Relaxed point defects in PaVO5 (Pnma)

Each is one defect in a periodic cell, named by the atoms that it adds and removes. Nearby atoms may have rearranged, and its site needn't be the most stable one. Unless it was free, the lattice is the bulk crystal's, which may come from another functional.

F in place of one O atom (FO39Pa8V8, charge -1, atomic moments summing to 1.9 μB), loosely relaxed in r2SCAN+rVV10:
56
Lattice="0 5.9113 -7.4139 0 -5.9113 -7.4139 -12.62 0 0" pbc="T T T"
O -4.76 -0.07 -13.745
O -1.039 1.389 -12.432
Pa -5.544 1.476 -12.385
O -11.002 0.008 -12.229
V -10.632 -1.466 -11.352
O -3.698 1.388 -11.269
O -6.341 -0.004 -11.141
O -8.937 -1.507 -11.04
V -1.991 1.376 -10.975
O -1.615 2.838 -10.1
O -1.573 -0.034 -10.045
O -1.55 -3.067 -9.935
O -11.54 -1.495 -9.891
Pa -7.091 -1.478 -9.875
Pa -0.844 4.333 -8.795
O -5.233 -1.46 -8.657
Pa -0.755 -1.492 -8.676
O -5.211 4.401 -8.668
O -7.896 -3.026 -8.538
O -7.903 0.068 -8.545
O -7.885 2.881 -8.538
V -8.285 -4.431 -7.631
V -8.284 1.476 -7.633
O -2.663 -1.49 -7.536
O -0.047 2.967 -7.482
O -2.65 4.45 -7.548
O -12.563 -2.959 -7.351
O -0.003 0.005 -7.419
O -9.968 -4.447 -7.299
O -9.955 1.486 -7.295
V -4.333 -1.475 -7.201
V -4.331 4.431 -7.205
O -4.74 -2.88 -6.3
O -4.712 -0.066 -6.29
O -4.71 3.026 -6.292
O -7.411 -4.407 -6.164
Pa -11.863 1.494 -6.158
O -7.382 1.465 -6.179
Pa -11.77 -4.334 -6.045
Pa -5.524 1.479 -4.959
O -1.083 1.507 -4.949
O -11.065 3.061 -4.894
O -11.053 0.029 -4.791
O -10.995 -2.842 -4.737
V -10.625 -1.379 -3.863
O -3.679 1.506 -3.79
O -6.311 -2.956 -3.712
O -6.273 0.003 -3.695
O -6.308 2.956 -3.711
O -8.918 -1.379 -3.574
V -1.983 1.467 -3.484
O -1.604 -0.014 -2.622
Pa -7.075 -1.476 -2.452
O -11.569 -1.398 -2.402
O -7.857 0.071 -1.093
F -0.001 0.005 -0.01

F in place of one O atom (FO39Pa8V8, atomic moments summing to 0.9 μB), loosely relaxed in r2SCAN+rVV10:
56
Lattice="0 5.9113 -7.4139 0 -5.9113 -7.4139 -12.62 0 0" pbc="T T T"
O -4.745 -0.071 -13.736
O -1.039 1.394 -12.422
Pa -5.548 1.477 -12.389
O -11.003 -0.007 -12.237
V -10.64 -1.467 -11.353
O -3.661 1.383 -11.312
O -6.335 -0.003 -11.144
O -8.967 -1.503 -11.001
V -1.984 1.379 -10.974
O -1.615 2.812 -10.084
O -1.579 -0.014 -10.045
O -1.555 -3.081 -9.931
O -11.551 -1.493 -9.902
Pa -7.087 -1.477 -9.874
Pa -0.845 4.333 -8.793
Pa -0.757 -1.493 -8.672
O -5.218 4.403 -8.651
O -5.246 -1.461 -8.639
O -7.91 0.071 -8.554
O -7.902 -3.03 -8.548
O -7.894 2.884 -8.543
V -8.288 -4.431 -7.639
O -2.661 -1.487 -7.557
V -8.285 1.476 -7.639
O -2.646 4.442 -7.56
O -0.043 2.971 -7.482
O -12.57 -2.964 -7.351
O -0.001 0.004 -7.42
O -9.972 -4.439 -7.284
O -9.955 1.483 -7.274
V -4.332 -1.475 -7.194
V -4.328 4.431 -7.197
O -4.729 -2.882 -6.294
O -4.704 -0.069 -6.28
O -4.708 3.031 -6.283
O -7.404 -4.408 -6.181
Pa -11.862 1.495 -6.163
O -7.368 1.465 -6.197
Pa -11.769 -4.334 -6.047
Pa -5.528 1.478 -4.96
O -1.071 1.504 -4.938
O -11.059 3.076 -4.899
O -10.995 -2.817 -4.754
O -11.047 0.011 -4.793
V -10.633 -1.381 -3.866
O -3.65 1.504 -3.828
O -6.309 -2.957 -3.711
O -6.278 0.001 -3.693
O -6.308 2.956 -3.71
O -8.954 -1.377 -3.531
V -1.977 1.468 -3.484
O -1.606 0.002 -2.612
Pa -7.071 -1.478 -2.449
O -11.573 -1.4 -2.415
O -7.87 0.072 -1.102
F 0 0.004 -0.009

F in place of one O atom (FO79Pa16V16, charge +1), loosely relaxed in r2SCAN+rVV10:
112
Lattice="0 11.8226 7.4139 0 11.8226 -7.4139 -12.62 0 7.4139" pbc="T T T"
O -1.024 13.287 -4.966
O -3.611 13.307 -3.862
V -1.964 7.386 -3.478
V -1.946 13.294 -3.507
O -1.569 5.974 -2.575
O -1.572 8.791 -2.57
O -1.57 11.892 -2.595
O -1.53 14.691 -2.607
O -1.591 17.733 -2.636
Pa -0.757 4.428 -1.251
Pa -0.771 10.341 -1.258
O -5.244 10.356 -1.222
Pa -0.776 16.248 -1.246
O -5.248 16.261 -1.226
O -7.899 11.892 -1.128
V -8.29 13.294 -0.225
O -2.632 4.431 -0.1
O -2.666 10.344 -0.132
O -2.673 16.239 -0.141
O -0.043 20.712 -0.054
O 0.001 11.822 -0.002
O -0.007 14.779 0.007
O -0.045 17.764 0.002
O -9.976 13.302 0.144
V -4.314 4.43 0.234
V -4.338 10.347 0.227
V -4.343 16.254 0.223
O -4.722 3.027 1.136
O -4.74 5.837 1.117
O -4.744 8.941 1.128
O -4.727 11.755 1.134
O -4.742 14.848 1.128
O -4.724 17.663 1.128
O -4.723 20.771 1.123
O -7.425 7.395 1.225
O -7.389 13.293 1.221
Pa -11.769 13.407 1.349
O -1.108 7.31 2.399
Pa -5.576 7.382 2.43
Pa -5.537 1.479 2.452
O -11.054 8.973 2.532
Pa -5.537 13.302 2.451
O -1.069 13.298 2.503
Pa -5.528 19.212 2.453
O -1.062 19.225 2.48
O -11.033 11.8 2.561
O -11.002 14.921 2.667
O -3.669 7.301 3.527
V -10.65 10.361 3.46
O -3.629 13.305 3.588
V -10.616 16.347 3.558
O -3.63 19.217 3.577
O -6.309 -0.001 3.705
O -6.305 2.95 3.709
O -6.34 5.908 3.69
O -6.307 8.867 3.706
O -6.309 11.822 3.705
O -6.311 14.777 3.702
O -6.278 17.736 3.72
O -6.312 20.694 3.7
O -8.987 4.427 3.832
O -8.99 10.34 3.823
V -2.001 7.295 3.851
V -1.968 13.281 3.949
O -8.948 16.343 3.882
O -1.614 8.719 4.745
O -1.585 11.84 4.844
O -11.556 4.418 4.927
O -11.55 10.349 4.905
O -1.563 14.667 4.881
Pa -7.089 4.431 4.956
Pa -7.081 10.342 4.957
O -11.509 16.333 5.01
Pa -7.042 16.262 4.979
Pa -7.081 22.165 4.957
Pa -0.848 10.237 6.059
O -5.229 10.351 6.188
O -5.193 16.248 6.184
O -7.894 2.873 6.286
O -7.893 5.98 6.282
O -7.877 8.795 6.28
O -7.89 11.889 6.275
O -7.875 14.703 6.281
O -7.878 17.806 6.293
O -7.895 20.617 6.273
V -8.275 7.39 7.186
V -8.28 13.297 7.182
V -8.303 19.213 7.176
O -2.642 10.341 7.264
O -12.575 5.883 7.405
O -12.61 8.865 7.403
F -0.001 11.825 7.409
O -12.572 2.936 7.467
O -9.951 13.299 7.541
O -9.985 19.212 7.509
O -9.945 7.404 7.55
V -4.328 10.349 7.634
O -4.718 11.751 8.537
O -7.369 7.382 8.634
O -7.373 13.287 8.631
Pa -11.841 7.394 8.655
Pa -11.847 13.302 8.667
Pa -11.86 19.216 8.659
O -11.027 5.907 10.043
O -11.086 8.951 10.015
O -11.05 11.75 10.005
O -11.044 14.851 9.979
O -11.049 17.667 9.981
V -10.671 10.347 10.916
V -10.653 16.257 10.885
O -9.006 10.336 11.27
O -11.592 10.353 12.374

F in place of one O atom (FO39Pa8V8, charge +1), loosely relaxed in HSE06:
56
Lattice="0 5.9113 -7.4139 0 -5.9113 -7.4139 -12.62 0 0" pbc="T T T"
O -4.728 -0.087 -13.705
O -0.985 1.398 -12.375
Pa -5.55 1.479 -12.383
O -11.018 -0.023 -12.271
V -10.674 -1.46 -11.368
O -3.592 1.384 -11.36
O -6.329 0.001 -11.144
O -9.04 -1.489 -10.956
V -1.955 1.379 -10.965
O -1.606 2.793 -10.075
O -11.616 -1.48 -9.957
O -1.584 0.009 -10.028
O -1.555 -3.095 -9.923
Pa -7.086 -1.472 -9.884
Pa -0.875 4.324 -8.771
O -7.91 -3.036 -8.571
O -5.294 -1.464 -8.584
Pa -0.779 -1.495 -8.646
O -7.915 0.085 -8.576
O -7.904 2.875 -8.566
O -5.268 4.407 -8.589
V -8.274 -4.427 -7.661
V -8.271 1.478 -7.657
O -2.687 -1.486 -7.594
O -2.672 4.431 -7.6
O -0.044 2.978 -7.483
O -12.569 -2.972 -7.351
O 0 0.003 -7.418
O -9.945 -4.43 -7.244
V -4.346 -1.476 -7.177
O -9.93 1.484 -7.238
V -4.342 4.426 -7.175
O -4.719 -2.873 -6.271
O -4.701 -0.083 -6.259
O -7.321 1.469 -6.253
O -4.7 3.038 -6.26
O -7.354 -4.411 -6.242
Pa -11.839 1.498 -6.19
Pa -11.741 -4.326 -6.069
Pa -5.529 1.474 -4.951
O -1.006 1.493 -4.884
O -11.059 3.089 -4.904
O -11.005 -2.796 -4.765
O -11.041 -0.012 -4.808
V -10.661 -1.381 -3.874
O -3.579 1.49 -3.873
O -6.309 -2.957 -3.71
O -6.286 -0.003 -3.693
O -6.31 2.955 -3.71
O -9.022 -1.379 -3.482
V -1.942 1.46 -3.469
O -1.592 0.017 -2.579
Pa -7.066 -1.48 -2.453
O -11.626 -1.407 -2.462
O -7.886 0.088 -1.132
F 0.001 0.003 -0.009

F in place of one O atom (FO39Pa8V8, atomic moments summing to 0.9 μB), loosely relaxed in HSE06:
56
Lattice="0 5.9113 -7.4139 0 -5.9113 -7.4139 -12.62 0 0" pbc="T T T"
F -0.005 0.011 -14.8
O -4.736 -0.084 -13.728
O -1.012 1.402 -12.364
Pa -5.552 1.475 -12.391
O -10.999 -0.018 -12.24
V -10.655 -1.458 -11.359
O -3.614 1.379 -11.351
O -6.308 -2.95 -11.127
O -6.327 -0.004 -11.146
O -9.008 -1.495 -10.962
V -1.969 1.377 -10.955
O -1.629 2.784 -10.055
O -1.592 -0.001 -10.031
O -1.565 -3.089 -9.921
O -11.591 -1.49 -9.942
Pa -7.084 -1.474 -9.883
Pa -0.83 4.332 -8.76
O -7.903 -3.032 -8.57
O -5.282 -1.46 -8.595
Pa -0.765 -1.499 -8.648
O -7.909 0.075 -8.576
O -7.889 2.865 -8.558
O -5.264 4.399 -8.612
V -8.272 -4.423 -7.656
V -8.267 1.472 -7.656
O -2.688 -1.486 -7.588
O -2.677 4.43 -7.604
O -12.581 -2.966 -7.362
O -0.012 -0.011 -7.441
O -0.036 2.954 -7.448
O -9.938 -4.435 -7.261
O -9.918 1.488 -7.256
V -4.341 -1.475 -7.183
V -4.343 4.426 -7.195
O -4.715 -2.874 -6.28
O -4.693 -0.081 -6.265
O -4.704 3.038 -6.275
O -7.36 -4.401 -6.227
Pa -11.839 1.479 -6.173
O -7.323 1.462 -6.242
Pa -11.739 -4.307 -6.052
Pa -5.531 1.479 -4.957
O -11.069 0.049 -4.857
O -1.041 1.498 -4.881
O -11.045 3.107 -4.898
O -11.023 -2.845 -4.795
V -10.649 -1.366 -3.876
O -3.607 1.502 -3.863
O -6.287 -2.967 -3.725
O -6.267 0.009 -3.707
O -8.942 -1.397 -3.47
V -1.962 1.464 -3.465
O -1.622 0.026 -2.583
Pa -7.093 -1.479 -2.475
O -11.692 -1.412 -2.433
O -7.873 0.094 -1.117

F in place of one O atom (FO39Pa8V8, charge -1, atomic moments summing to 1.9 μB), loosely relaxed in HSE06:
56
Lattice="0 5.9113 -7.4139 0 -5.9113 -7.4139 -12.62 0 0" pbc="T T T"
O -4.739 -0.089 -13.739
O -0.951 1.404 -12.401
Pa -5.523 1.472 -12.365
O -10.981 -0.028 -12.24
V -10.641 -1.459 -11.361
O -3.688 1.388 -11.356
O -6.349 -0.018 -11.133
O -8.986 -1.505 -10.973
V -1.973 1.365 -10.954
O -1.564 -0.07 -9.995
O -1.608 2.835 -10.027
O -1.57 -3.106 -9.936
O -11.555 -1.489 -9.937
Pa -7.083 -1.48 -9.876
Pa -0.833 4.306 -8.788
Pa -0.77 -1.479 -8.669
O -7.903 -3.033 -8.552
O -5.274 -1.462 -8.608
O -7.911 0.075 -8.565
O -7.894 2.87 -8.551
O -5.258 4.401 -8.627
V -8.272 1.475 -7.652
V -8.275 -4.426 -7.636
O -2.696 -1.494 -7.565
O -2.68 4.439 -7.59
O -12.589 -2.945 -7.397
O -0.001 0.004 -7.42
O -0.024 2.952 -7.437
O -9.936 -4.437 -7.253
O -9.919 1.492 -7.266
V -4.344 -1.474 -7.184
V -4.341 4.425 -7.201
O -4.729 -2.868 -6.288
O -4.704 -0.074 -6.27
O -4.706 3.034 -6.28
O -7.362 -4.408 -6.208
Pa -11.848 1.48 -6.167
O -7.339 1.468 -6.229
Pa -11.781 -4.306 -6.051
Pa -5.532 1.481 -4.959
O -1.067 1.5 -4.903
O -11.045 3.101 -4.893
O -11.003 -2.84 -4.808
O -11.063 0.065 -4.843
V -10.643 -1.367 -3.884
O -3.632 1.505 -3.857
O -6.309 -2.957 -3.712
O -6.265 0.018 -3.703
O -6.308 2.956 -3.71
O -8.927 -1.382 -3.486
V -1.975 1.46 -3.476
O -1.63 0.023 -2.608
Pa -7.095 -1.473 -2.473
O -11.66 -1.409 -2.434
O -7.877 0.09 -1.1
F 0 0.003 -0.007
